Relaxed crystal structures

La2MnGe4 (Amm2), relaxed in r2SCAN:
{"group": "Amm2", "cell": {"a": 4.198, "b": 4.404, "c": 17.362}, "sites": [["La", "2a", 0, 0, 0], ["La", "2b", 0.5, 0, 0.2124], ["Mn", "2a", 0, 0, 0.7941], ["Ge", "2a", 0, 0, 0.3639], ["Ge", "2a", 0, 0, 0.6492], ["Ge", "2b", 0.5, 0, 0.5633], ["Ge", "2b", 0.5, 0, 0.8668]]}

Ca2MnGe2 (Cmcm), relaxed in r2SCAN:
{"group": "Cmcm", "cell": {"a": 4.346, "b": 25.002, "c": 4.175}, "sites": [["Ca", "4c", 0, 0.1558, 0.25], ["Ca", "4c", 0, 0.4412, 0.25], ["Mn", "4c", 0, 0.7501, 0.25], ["Ge", "4c", 0, 0.3121, 0.25], ["Ge", "4c", 0, 0.0315, 0.25]]}

Ca2MnGe2 (Cmcm), relaxed in PBE:
{"group": "Cmcm", "cell": {"a": 4.32, "b": 25.182, "c": 4.152}, "sites": [["Ca", "4c", 0, 0.1574, 0.25], ["Ca", "4c", 0, 0.44, 0.25], ["Mn", "4c", 0, 0.7504, 0.25], ["Ge", "4c", 0, 0.3095, 0.25], ["Ge", "4c", 0, 0.0324, 0.25]]}

Sr2MnGe2 (Cmcm), relaxed in r2SCAN:
{"group": "Cmcm", "cell": {"a": 4.556, "b": 26.217, "c": 4.364}, "sites": [["Sr", "4c", 0, 0.1575, 0.25], ["Sr", "4c", 0, 0.4407, 0.25], ["Mn", "4c", 0, 0.7498, 0.25], ["Ge", "4c", 0, 0.3069, 0.25], ["Ge", "4c", 0, 0.0294, 0.25]]}

CaYMnGe2 (Cmcm), relaxed in r2SCAN:
{"group": "Cmcm", "cell": {"a": 4.202, "b": 25.325, "c": 4.113}, "sites": [["Ca", "4c", 0, 0.155, 0.25], ["Y", "4c", 0, 0.4415, 0.25], ["Mn", "4c", 0, 0.7502, 0.25], ["Ge", "4c", 0, 0.3132, 0.25], ["Ge", "4c", 0, 0.0374, 0.25]]}

CaLuMnGe2 (Cmcm), relaxed in r2SCAN:
{"group": "Cmcm", "cell": {"a": 4.133, "b": 25.211, "c": 4.058}, "sites": [["Ca", "4c", 0, 0.1536, 0.25], ["Lu", "4c", 0, 0.4432, 0.25], ["Mn", "4c", 0, 0.7502, 0.25], ["Ge", "4c", 0, 0.3141, 0.25], ["Ge", "4c", 0, 0.0382, 0.25]]}
